Relaxed structures from a DFT study of these cases:
- GeCl4 adsorbed on amorphous Si3N4 with 4.3 NH2 and 4.3 NH per nm²
- the reaction N-H* + GeCl4 → N-GeCl3* + HCl on amorphous Si3N4 with 4.3 NH2 and 4.3 NH per nm²

They can include metastable forms and reference structures, such as a clean host or a free molecule. Learned potentials proposed many of the starting structures, and made any amorphous part.

A slab (Cl4GeH28N46Si31), relaxed in r2SCAN+rVV10 with the first 39 atoms held:
110
Lattice="10.7284 0 0 0.5929 10.8538 0 0 0 27.5" pbc="T T F"
H 2.188 4.547 6
H 5.754 2.33 6.18
H 10.494 4.261 6.169
H 3.997 7.335 6.398
H 6.981 8.052 6.417
H 3.483 2.948 6.589
H 6.258 10.457 6.727
H 5.228 4.859 6.786
Si 1.007 4.577 6.898
H 1.956 8.568 7.009
H 10.335 1.802 7.178
N 3.734 6.919 7.282
Si 5.192 1.868 7.478
N 3.711 2.662 7.536
N 8.811 6.255 7.483
H 2.967 10.382 7.474
N 5.474 0.144 7.553
H 8.732 0.884 7.605
H 11.187 8.916 7.608
N 0.959 6.191 7.706
Si 7.428 7.49 7.714
N 8.138 0.096 7.828
Si 4.791 5.75 7.882
Si 2.231 7.385 7.867
N 10.335 8.554 8.019
N 1.193 3.546 8.275
Si 10.277 6.88 8.401
N 3.258 10.443 8.433
Si 10.619 2.415 8.501
N 6.178 6.616 8.522
Si 6.697 0.455 8.707
N 6.376 2.136 8.839
Si 2.889 3.427 8.774
Si 9.291 9.658 8.783
Si 8.696 4.95 8.914
N 7.897 8.588 8.904
N 9.094 3.269 8.985
N 3.942 4.813 9.137
N 2.371 7.853 9.543
Si 2.267 0.794 9.614
N 0.547 1.143 9.558
Si 3.491 9.261 9.633
Si 7.493 3.032 9.84
N 9.806 5.962 9.791
N 7.275 4.745 9.89
N 3.076 2.265 9.998
N 4.983 8.623 9.996
Si 6.64 8.92 10.045
Si 6.428 6.207 10.221
N 7.103 10.536 10.342
N 9.646 10.536 10.306
Si 3.934 5.095 10.822
N 3.441 10.565 10.804
Si 10.534 0.258 10.884
Si 1.96 7.089 11.105
N 7.026 7.596 11.112
N 5.011 6.285 11.247
N 2.305 5.35 11.297
N 7.782 2.469 11.463
Si 10.01 5.767 11.457
Si 8.426 10.341 11.506
Si 3.674 2.443 11.612
N 4.642 3.792 11.596
Si 4.714 7.947 11.621
N 0.989 9.659 11.559
N 10.5 4.12 11.847
N 0.385 7.049 11.79
N 3.039 7.998 12.127
N 4.747 1.269 12.242
N 10.492 1.352 12.258
Si 9.41 2.744 12.286
Si 1.436 4.213 12.274
N 8.966 8.861 12.321
Si 4.387 10.705 12.267
Si 10.632 8.601 12.407
H 5.117 3.998 12.472
N 8.696 6.024 12.51
Si 6.456 1.763 12.56
N 2.229 2.71 12.572
Si 7.911 7.53 12.572
N 5.259 9.28 12.591
Si 2.158 9.369 12.827
N 7.383 0.375 12.892
Si 1.268 1.393 13.23
H 8.586 5.359 13.268
N 2.939 10.842 13.302
H 5.783 9.117 13.449
N 6.185 2.882 13.826
N 0.848 8.864 13.848
H 8.065 10.745 13.778
N 9.004 3.145 13.925
N 1.387 4.913 14.004
N 7.089 7.724 14.062
H 6.936 3.44 14.201
H 0.566 5.496 14.198
H 2.168 5.526 14.304
H 8.554 2.386 14.429
H 6.5 6.992 14.436
H 5.459 2.683 14.497
H 9.831 3.372 14.466
H 1.333 4.122 14.658
N 0.822 1.865 14.835
H 7.653 8.133 14.804
H 10.727 1.386 15.189
H 1.563 1.658 15.499
Cl 2.764 7.269 15.577
Ge 0.691 8.5 15.601
Cl 9.401 9.709 15.752
Cl 10.322 6.657 16.111
Cl 1.553 9.772 17.118

A slab (H28N46Si31), relaxed in r2SCAN+rVV10 with the first 39 atoms held:
105
Lattice="10.7284 0 0 0.5929 10.8538 0 0 0 27.5" pbc="T T F"
H 2.188 4.547 6
H 5.754 2.33 6.18
H 10.494 4.261 6.169
H 3.997 7.335 6.398
H 6.981 8.052 6.417
H 3.483 2.948 6.589
H 6.258 10.457 6.727
H 5.228 4.859 6.786
Si 1.007 4.577 6.898
H 1.956 8.568 7.009
H 10.335 1.802 7.178
N 3.734 6.919 7.282
Si 5.192 1.868 7.478
N 3.711 2.662 7.536
N 8.811 6.255 7.483
H 2.967 10.382 7.474
N 5.474 0.144 7.553
H 8.732 0.884 7.605
H 11.187 8.916 7.608
N 0.959 6.191 7.706
Si 7.428 7.49 7.714
N 8.138 0.096 7.828
Si 4.791 5.75 7.882
Si 2.231 7.385 7.867
N 10.335 8.554 8.019
N 1.193 3.546 8.275
Si 10.277 6.88 8.401
N 3.258 10.443 8.433
Si 10.619 2.415 8.501
N 6.178 6.616 8.522
Si 6.697 0.455 8.707
N 6.376 2.136 8.839
Si 2.889 3.427 8.774
Si 9.291 9.658 8.783
Si 8.696 4.95 8.914
N 7.897 8.588 8.904
N 9.094 3.269 8.985
N 3.942 4.813 9.137
N 2.371 7.853 9.543
Si 2.256 0.794 9.615
N 0.538 1.14 9.562
Si 3.483 9.266 9.639
Si 7.495 3.031 9.833
N 9.806 5.949 9.783
N 7.275 4.743 9.894
N 3.059 2.272 10.009
N 4.979 8.626 10.005
Si 6.639 8.922 10.045
Si 6.433 6.21 10.22
N 7.109 10.534 10.348
N 9.65 10.518 10.312
Si 3.936 5.106 10.816
N 3.431 10.572 10.804
Si 10.546 0.224 10.899
Si 1.944 7.116 11.105
N 7.052 7.595 11.099
N 2.306 5.36 11.271
N 5.023 6.288 11.256
Si 10.012 5.776 11.447
N 7.778 2.462 11.458
Si 8.444 10.318 11.515
Si 3.661 2.449 11.621
N 4.634 3.795 11.596
Si 4.684 7.95 11.623
N 0.983 9.66 11.619
N 11.096 7.049 11.756
N 10.499 4.128 11.865
Si 1.436 4.235 12.244
N 3.035 7.987 12.155
N 4.719 1.263 12.257
N 10.493 1.359 12.256
Si 9.409 2.739 12.276
Si 4.34 10.693 12.278
N 8.972 8.864 12.394
Si 6.436 1.755 12.533
H 5.128 4.003 12.458
N 8.704 6.021 12.515
Si 10.67 8.574 12.547
N 2.224 2.743 12.605
Si 7.923 7.527 12.554
N 5.256 9.281 12.592
N 7.39 0.389 12.897
Si 2.073 9.318 12.966
Si 1.262 1.395 13.225
H 8.556 5.318 13.228
N 2.917 10.837 13.33
H 5.747 9.119 13.465
H 7.861 10.664 13.716
N 6.173 2.876 13.812
H 1.14 6.16 13.822
N 8.991 3.131 13.924
N 1.494 5.184 13.905
N 0.881 8.651 13.955
N 7.044 7.648 14.051
H 6.929 3.42 14.199
H 2.464 5.27 14.203
H 6.44 6.873 14.294
H 8.515 2.352 14.371
H 5.429 2.682 14.464
H 9.852 3.241 14.453
H 0.99 4.699 14.646
N 0.798 1.898 14.831
H 7.645 7.847 14.842
H 0.078 1.292 15.213
H 1.591 1.817 15.461
